Relaxed structures: Fm-3m LiI(100) on Pn-3m SiC2N4(100)

5 cells of LiI(100) on 2 of SiC2N4(100), with [031] along [011]; the film is strained by −0.5% and −0.5% in the plane and +0.6% along its normal. The learned potential PET-MAD placed the film on the substrate, for up to three pairs of terminations. DFT then relaxed up to 6 Å on each side of the interface, with the rest of the substrate held and the rest of the film rigid, and the same atoms of each slab alone.

The interface (24 C, 35 I, 35 Li, 48 N and 12 Si atoms), relaxed in r2SCAN+rVV10:
154
Lattice="6.6394 6.6394 0 -6.6394 6.6394 0 0 0 53.76" pbc="T T F"
N -0.389 6.994 7.099
N 6.25 6.994 7.099
C -0.678 1.147 7.91
C -0.678 7.787 7.91
N -0.917 2.094 8.779
N -0.917 8.734 8.779
Si -2.165 2.384 9.729
Si -2.165 9.023 9.729
N -3.488 8.054 9.96
N 3.151 8.054 9.96
N -2.275 3.817 10.588
C -4.541 7.904 10.552
C 2.099 7.904 10.552
N -2.275 10.457 10.588
C -1.532 4.778 10.733
C -1.532 11.418 10.733
N -0.893 5.762 10.917
N 5.747 5.762 10.917
N 1.056 1.089 11.108
N 1.056 7.728 11.108
Si -6.585 6.684 11.989
Si 0.055 6.684 11.989
N -0.966 0.966 12.918
N -5.674 5.674 12.918
N 0.966 5.673 12.918
N -0.966 7.605 12.918
C -1.66 1.66 13.612
C -4.98 4.98 13.612
C 1.66 4.98 13.612
C -1.66 8.299 13.612
N -2.354 2.354 14.306
N -4.286 4.286 14.306
N 2.354 4.286 14.306
N -2.354 8.993 14.306
Si -3.32 3.32 15.272
Si 3.32 3.32 15.272
N 2.354 2.354 16.238
N -2.354 4.286 16.238
N 4.286 4.286 16.238
N 2.354 8.993 16.238
C 1.66 1.66 16.932
C -1.66 4.98 16.932
C 4.98 4.98 16.932
C 1.66 8.299 16.932
N 0.966 0.966 17.626
N -0.966 5.674 17.626
N 5.673 5.673 17.626
N 0.966 7.605 17.626
Si 0 0 18.592
Si 0 6.639 18.592
N -0.966 0.966 19.557
N -5.674 5.674 19.557
N 0.966 5.673 19.557
N -0.966 7.605 19.557
C -1.66 1.66 20.252
C -4.98 4.98 20.252
C 1.66 4.98 20.252
C -1.66 8.299 20.252
N -2.354 2.354 20.945
N -4.286 4.286 20.945
N 2.354 4.286 20.945
N -2.354 8.993 20.945
Si 3.115 3.118 21.861
Si 3.311 9.94 21.916
N 1.974 1.999 22.43
N 2.302 8.913 22.772
N -2.357 4.236 22.906
C -5.321 7.802 22.961
C 1.226 8.564 23.176
N -2.795 10.482 23.205
C -2.081 5.288 23.425
N -6.088 6.981 23.443
N 0.127 8.224 23.563
C -1.896 11.026 23.77
N -1.806 6.351 23.939
Si 0.506 12.2 24.288
N -1.013 11.559 24.423
N 0.827 5.702 24.562
Si -0.315 6.907 24.569
N -4.764 4.898 24.78
C 1.516 5.151 25.45
C 2.218 10.497 25.447
N 2.6 9.565 26.036
N 2.184 4.589 26.256
I -0.734 7.873 26.803
Li 3.792 4.123 27.214
Li 2.904 9.104 27.897
Li 1.294 4.612 28.124
I -1.368 3.895 28.487
I 3.787 6.534 28.61
I 0.969 11.577 28.561
I -4.133 8.777 28.727
Li -3.199 6.041 28.928
Li -0.161 0.885 28.961
Li -1.478 3.714 31.614
I 1.146 5.081 31.584
Li 3.782 6.332 31.616
I 2.48 9.025 31.618
Li 1.071 11.558 31.58
I -0.171 1.057 31.713
I -2.786 6.34 31.664
Li -4.12 9.09 31.674
I -1.51 10.306 31.683
Li -0.114 7.751 31.889
Li -0.168 1.043 34.659
I -1.496 3.699 34.659
Li 1.16 5.027 34.659
Li -2.824 6.355 34.659
I 3.815 6.355 34.659
I -0.168 7.683 34.659
I -4.152 9.011 34.659
Li 2.487 9.011 34.659
Li -1.496 10.338 34.659
I 1.16 11.666 34.659
I -0.168 1.043 37.661
Li -1.496 3.699 37.661
I 1.16 5.027 37.661
I -2.824 6.355 37.661
Li 3.815 6.355 37.661
Li -0.168 7.683 37.661
Li -4.152 9.011 37.661
I 2.487 9.011 37.661
I -1.496 10.338 37.661
Li 1.16 11.666 37.661
Li -0.168 1.043 40.662
I -1.496 3.699 40.662
Li 1.16 5.027 40.662
Li -2.824 6.355 40.662
I 3.815 6.355 40.662
I -0.168 7.683 40.662
I -4.152 9.011 40.662
Li 2.487 9.011 40.662
Li -1.496 10.338 40.662
I 1.16 11.666 40.662
I -0.164 1.044 43.589
I 1.163 5.028 43.589
I -2.82 6.356 43.589
I 2.491 9.011 43.589
I -1.492 10.339 43.589
Li -1.483 3.709 43.723
Li 3.829 6.365 43.723
Li -0.155 7.693 43.723
Li -4.138 9.021 43.723
Li 1.173 11.676 43.723
Li -0.166 1.047 46.386
Li 1.162 5.031 46.386
Li -2.822 6.359 46.386
Li 2.49 9.014 46.386
Li -1.494 10.342 46.386
I -1.495 3.698 46.658
I 3.817 6.353 46.658
I -0.167 7.681 46.658
I -4.151 9.009 46.658
I 1.161 11.665 46.658

The strained slab of Fm-3m LiI(100) alone (35 I and 35 Li atoms), relaxed in r2SCAN+rVV10:
70
Lattice="6.6394 6.6394 0 -6.6394 6.6394 0 0 0 32" pbc="T T F"
I -1.472 3.709 6.997
I 3.853 6.358 6.996
I -0.141 7.69 6.99
I -4.121 9.019 6.998
I 1.188 11.677 6.996
Li -0.163 1.059 7.28
Li 1.179 5.037 7.279
Li -2.819 6.379 7.284
Li 2.501 9.022 7.276
Li -1.467 10.368 7.277
Li -1.478 3.715 9.914
Li 3.838 6.368 9.925
Li -0.149 7.704 9.914
Li -4.128 9.031 9.929
Li 1.178 11.687 9.925
I -0.146 1.054 10.078
I 1.178 5.037 10.075
I -2.8 6.366 10.078
I 2.507 9.022 10.073
I -1.473 10.35 10.077
Li -0.145 1.054 13.011
I -1.473 3.709 13.011
Li 1.183 5.037 13.011
Li -2.801 6.365 13.011
I 3.838 6.365 13.011
I -0.145 7.693 13.011
I -4.129 9.021 13.011
Li 2.51 9.021 13.011
Li -1.473 10.349 13.011
I 1.183 11.677 13.011
I -0.145 1.054 16.012
Li -1.473 3.709 16.012
I 1.183 5.037 16.012
I -2.801 6.365 16.012
Li 3.838 6.365 16.012
Li -0.145 7.693 16.012
Li -4.129 9.021 16.012
I 2.51 9.021 16.012
I -1.473 10.349 16.012
Li 1.183 11.677 16.012
Li -0.145 1.054 19.014
I -1.473 3.709 19.014
Li 1.183 5.037 19.014
Li -2.801 6.365 19.014
I 3.838 6.365 19.014
I -0.145 7.693 19.014
I -4.129 9.021 19.014
Li 2.51 9.021 19.014
Li -1.473 10.349 19.014
I 1.183 11.677 19.014
I -0.141 1.054 21.94
I 1.187 5.038 21.94
I -2.797 6.366 21.94
I 2.514 9.021 21.94
I -1.469 10.349 21.94
Li -1.459 3.719 22.075
Li 3.852 6.375 22.075
Li -0.132 7.703 22.075
Li -4.115 9.031 22.075
Li 1.196 11.687 22.075
Li -0.143 1.057 24.738
Li 1.185 5.041 24.738
Li -2.799 6.369 24.738
Li 2.513 9.025 24.738
Li -1.471 10.352 24.738
I -1.472 3.708 25.01
I 3.84 6.364 25.01
I -0.144 7.692 25.01
I -4.127 9.019 25.01
I 1.184 11.675 25.01
